Relaxed structures from a DFT study of C at the (10-11)[1-210] symmetric tilt grain boundary in hcp Ru

They can include metastable forms and reference structures, such as a clean host or a free molecule. Learned potentials proposed many of the starting structures, and made any amorphous part.

A bicrystal and its third vector (CRu140), relaxed in r2SCAN:
141
Lattice="6.7603 -4.8633 -0.0036 6.7603 4.8633 0.0036 0 0.0211 28.9243" pbc="T T T"
Ru 8.785 -2.668 -0.004
Ru 4.73 2.195 0.001
Ru 7.434 2.195 0.001
Ru 10.139 2.195 -0.001
Ru 7.434 -4.099 1.883
Ru 3.377 0.765 1.887
Ru 6.082 0.765 1.886
Ru 8.786 0.765 1.887
Ru 11.49 0.765 1.886
Ru 4.73 -1.521 2.273
Ru 7.434 -1.521 2.273
Ru 10.138 -1.521 2.271
Ru 6.082 3.341 2.275
Ru 8.786 3.343 2.275
Ru 6.082 -3.011 3.973
Ru 8.786 -3.01 3.972
Ru 4.73 1.855 3.976
Ru 7.434 1.855 3.976
Ru 10.138 1.854 3.976
Ru 0.673 -0.393 4.293
Ru 3.379 -0.392 4.291
Ru 6.082 -0.395 4.292
Ru 8.785 -0.392 4.291
Ru 11.491 -0.393 4.293
Ru 4.73 -1.879 6.017
Ru 7.433 -1.879 6.017
Ru 10.138 -1.877 6.013
Ru 6.082 2.987 6.019
Ru 8.786 2.986 6.016
Ru 6.082 -4.123 6.357
Ru 2.027 0.742 6.359
Ru 4.732 0.742 6.363
Ru 7.431 0.742 6.363
Ru 10.137 0.742 6.359
Ru 11.489 -0.752 8.066
Ru 3.378 -0.749 8.058
Ru 6.082 -0.748 8.066
Ru 8.785 -0.749 8.058
Ru 7.434 4.111 8.07
Ru 4.734 -2.993 8.415
Ru 7.43 -2.993 8.415
Ru 3.38 1.871 8.409
Ru 6.082 1.866 8.42
Ru 8.784 1.871 8.409
Ru 2.035 0.383 10.125
Ru 4.723 0.388 10.143
Ru 7.44 0.388 10.143
Ru 10.128 0.383 10.125
Ru 12.842 0.357 10.124
Ru 3.361 -1.857 10.436
Ru 6.082 -1.859 10.423
Ru 8.802 -1.857 10.436
Ru 4.726 2.994 10.469
Ru 7.437 2.994 10.469
Ru 7.507 -3.424 12.114
Ru 11.416 1.44 12.117
Ru 3.362 1.533 12.169
Ru 6.082 1.525 12.178
Ru 8.801 1.533 12.169
Ru 2.044 -0.785 12.583
Ru 10.119 -0.785 12.583
Ru 4.68 -0.737 12.57
Ru 7.483 -0.737 12.57
Ru 6.082 4.072 12.581
C 6.082 -2.172 12.73
Ru 3.347 -2.191 14.53
Ru 8.817 -2.191 14.53
Ru 0.674 0.433 14.473
Ru 3.381 0.428 14.47
Ru 8.783 0.428 14.47
Ru 11.489 0.433 14.473
Ru 6.082 0.461 14.489
Ru 4.723 2.684 14.474
Ru 7.44 2.684 14.474
Ru 6.082 -2.154 14.713
Ru 2.022 -0.729 16.365
Ru 4.713 -0.726 16.395
Ru 7.451 -0.726 16.395
Ru 10.141 -0.729 16.365
Ru 6.082 4.132 16.365
Ru 4.723 -3.319 16.76
Ru 7.441 -3.319 16.76
Ru 3.374 1.564 16.76
Ru 6.082 1.559 16.775
Ru 8.79 1.564 16.76
Ru 3.381 -1.826 18.469
Ru 6.082 -1.821 18.467
Ru 8.782 -1.826 18.469
Ru 4.726 3.038 18.468
Ru 7.437 3.038 18.468
Ru 2.032 0.418 18.795
Ru 4.73 0.424 18.791
Ru 7.434 0.424 18.791
Ru 10.131 0.418 18.795
Ru 12.842 0.418 18.785
Ru 4.73 -2.957 20.506
Ru 7.434 -2.957 20.506
Ru 3.379 1.908 20.512
Ru 6.082 1.912 20.513
Ru 8.784 1.908 20.512
Ru 11.491 -0.712 20.85
Ru 3.377 -0.71 20.854
Ru 6.082 -0.709 20.853
Ru 8.786 -0.71 20.854
Ru 7.433 4.151 20.853
Ru 6.082 -4.081 22.557
Ru 2.025 0.782 22.562
Ru 4.73 0.782 22.562
Ru 7.433 0.782 22.562
Ru 10.138 0.782 22.562
Ru 4.73 -1.838 22.902
Ru 7.434 -1.838 22.902
Ru 10.138 -1.836 22.904
Ru 6.082 3.027 22.908
Ru 8.786 3.027 22.908
Ru 0.674 -0.351 24.626
Ru 3.379 -0.351 24.625
Ru 6.082 -0.352 24.624
Ru 8.785 -0.351 24.625
Ru 11.49 -0.351 24.626
Ru 6.082 -2.969 24.945
Ru 8.786 -2.968 24.944
Ru 4.73 1.895 24.948
Ru 7.434 1.895 24.948
Ru 10.138 1.895 24.948
Ru 4.729 -1.48 26.645
Ru 7.435 -1.48 26.645
Ru 10.138 -1.479 26.645
Ru 6.082 3.383 26.649
Ru 8.785 3.385 26.648
Ru 7.433 -4.056 27.034
Ru 3.378 0.807 27.037
Ru 6.082 0.806 27.038
Ru 8.786 0.807 27.037
Ru 11.49 0.807 27.037
Ru 6.082 -2.648 28.919
Ru 2.025 -0.406 28.921
Ru 4.73 -0.406 28.921
Ru 7.434 -0.406 28.921
Ru 10.138 -0.406 28.921
Ru 12.842 -0.406 28.921
